Relaxed crystal structures

ErPd3Ge2 (C2/m), relaxed in r2SCAN:
{"group": "C2/m", "cell": {"a": 16.62, "b": 3.985, "c": 9.901, "beta": 108.21}, "sites": [["Er", "2a", 0, 0, 0], ["Er", "4i", 0.1537, 0, 0.6951], ["Pd", "2d", 0, 0.5, 0.5], ["Pd", "4i", 0.0396, 0, 0.328], ["Pd", "4i", 0.2187, 0, 0.3907], ["Pd", "4i", 0.3185, 0, 0.0372], ["Pd", "4i", 0.3834, 0, 0.8074], ["Ge", "4i", 0.1976, 0, 0.1319], ["Ge", "4i", 0.3629, 0, 0.5452], ["Ge", "4i", 0.4584, 0, 0.2162]]}

ErPd3Si2 (Imma), relaxed in r2SCAN:
{"group": "Imma", "cell": {"a": 7.242, "b": 9.714, "c": 5.578}, "sites": [["Er", "4e", 0, 0.25, 0.285], ["Pd", "4d", 0.25, 0.25, 0.75], ["Pd", "8f", 0.3014, 0, 0], ["Si", "8h", 0, 0.0789, 0.8246]]}

ErRh3Si2 (Imma), relaxed in r2SCAN:
{"group": "Imma", "cell": {"a": 7.124, "b": 9.522, "c": 5.502}, "sites": [["Er", "4e", 0, 0.25, 0.2994], ["Rh", "4d", 0.25, 0.25, 0.75], ["Rh", "8f", 0.2862, 0, 0], ["Si", "8h", 0, 0.0779, 0.807]]}

ErRu3Si2 (Imma), relaxed in r2SCAN:
{"group": "Imma", "cell": {"a": 7.138, "b": 9.546, "c": 5.518}, "sites": [["Er", "4e", 0, 0.25, 0.2767], ["Ru", "4d", 0.25, 0.25, 0.75], ["Ru", "8f", 0.2784, 0, 0], ["Si", "8h", 0, 0.0792, 0.7982]]}

ErRh3Ge2 (Imma), relaxed in r2SCAN:
{"group": "Imma", "cell": {"a": 7.377, "b": 9.622, "c": 5.594}, "sites": [["Er", "4e", 0, 0.25, 0.3087], ["Rh", "4d", 0.25, 0.25, 0.75], ["Rh", "8f", 0.2852, 0, 0], ["Ge", "8h", 0, 0.0805, 0.8036]]}

ErIr2Al3 (P6/mmm), relaxed in r2SCAN:
{"group": "P6/mmm", "cell": {"a": 10.722, "c": 4.084}, "sites": [["Er", "1b", 0, 0, 0.5], ["Er", "3f", 0.5, 0, 0], ["Ir", "6k", 0.2809, 0, 0.5], ["Ir", "2c", "1/3", "2/3", 0], ["Al", "6l", 0.1512, 0.3024, 0], ["Al", "6m", 0.2485, 0.497, 0.5]]}

ErPt2Al3 (P6/mmm), relaxed in r2SCAN:
{"group": "P6/mmm", "cell": {"a": 10.774, "c": 4.134}, "sites": [["Er", "1b", 0, 0, 0.5], ["Er", "3f", 0.5, 0, 0], ["Pt", "6k", 0.279, 0, 0.5], ["Pt", "2c", "1/3", "2/3", 0], ["Al", "6l", 0.1513, 0.3026, 0], ["Al", "6m", 0.2488, 0.4976, 0.5]]}

ErRh3Si2 (P63/mmc), relaxed in r2SCAN:
{"group": "P6_3/mmc", "cell": {"a": 9.515, "c": 7.135}, "sites": [["Er", "2b", 0, 0, 0.25], ["Er", "2c", "1/3", "2/3", 0.25], ["Er", "2d", "1/3", "2/3", 0.75], ["Rh", "6g", 0.5, 0, 0], ["Rh", "12k", 0.167, 0.334, 0.0341], ["Si", "12j", 0.3448, 0.0323, 0.25]]}

ErRh3Si2 (Cccm), relaxed in r2SCAN:
{"group": "Cccm", "cell": {"a": 5.508, "b": 9.518, "c": 7.12}, "sites": [["Er", "4c", 0, 0, 0], ["Rh", "4b", 0, 0.5, 0.25], ["Rh", "8k", 0.25, 0.25, 0.2837], ["Si", "8l", 0.0482, 0.3285, 0]]}

ErRh3Si2 (C2/m), relaxed in r2SCAN:
{"group": "C2/m", "cell": {"a": 15.702, "b": 3.933, "c": 9.61, "beta": 108.38}, "sites": [["Er", "2a", 0, 0, 0], ["Er", "4i", 0.1601, 0, 0.6986], ["Rh", "2d", 0, 0.5, 0.5], ["Rh", "4i", 0.0391, 0, 0.3284], ["Rh", "4i", 0.2186, 0, 0.3924], ["Rh", "4i", 0.3226, 0, 0.043], ["Rh", "4i", 0.3791, 0, 0.8032], ["Si", "4i", 0.1954, 0, 0.1282], ["Si", "4i", 0.3624, 0, 0.5542], ["Si", "4i", 0.464, 0, 0.2222]]}

ErRh3Be2 (Imma), relaxed in PBEsol:
{"group": "Imma", "cell": {"a": 6.644, "b": 9.301, "c": 5.312}, "sites": [["Er", "4e", 0, 0.25, 0.2725], ["Rh", "4d", 0.25, 0.25, 0.75], ["Rh", "8f", 0.2755, 0, 0], ["Be", "8h", 0, 0.0822, 0.7962]]}

ErRh2Si3 (P6/mmm), relaxed in PBEsol:
{"group": "P6/mmm", "cell": {"a": 10.476, "c": 3.886}, "sites": [["Er", "1b", 0, 0, 0.5], ["Er", "3f", 0.5, 0, 0], ["Rh", "6k", 0.2806, 0, 0.5], ["Rh", "2c", "1/3", "2/3", 0], ["Si", "6l", 0.1354, 0.2708, 0], ["Si", "6m", 0.2489, 0.4978, 0.5]]}

ErCo3Si2 (Imma), relaxed in r2SCAN:
{"group": "Imma", "cell": {"a": 6.78, "b": 8.941, "c": 5.183}, "sites": [["Er", "4e", 0, 0.25, 0.2853], ["Co", "4d", 0.25, 0.25, 0.75], ["Co", "8f", 0.2787, 0, 0], ["Si", "8h", 0, 0.08, 0.7973]]}

ErCo3Si2 (C2/m), relaxed in r2SCAN:
{"group": "C2/m", "cell": {"a": 14.991, "b": 3.77, "c": 9.085, "beta": 107.21}, "sites": [["Er", "2a", 0, 0, 0], ["Er", "4i", 0.156, 0, 0.6974], ["Co", "2d", 0, 0.5, 0.5], ["Co", "4i", 0.0486, 0, 0.3381], ["Co", "4i", 0.2138, 0, 0.3949], ["Co", "4i", 0.3234, 0, 0.0242], ["Co", "4i", 0.3742, 0, 0.8035], ["Si", "4i", 0.2019, 0, 0.1369], ["Si", "4i", 0.3602, 0, 0.5507], ["Si", "4i", 0.4701, 0, 0.2298]]}

ErCo3Si2 (P63/mmc), relaxed in r2SCAN:
{"group": "P6_3/mmc", "cell": {"a": 8.951, "c": 6.811}, "sites": [["Er", "2b", 0, 0, 0.25], ["Er", "2c", "1/3", "2/3", 0.25], ["Er", "2d", "1/3", "2/3", 0.75], ["Co", "6g", 0.5, 0, 0], ["Co", "12k", 0.1678, 0.3356, 0.0245], ["Si", "12j", 0.3421, 0.0241, 0.25]]}
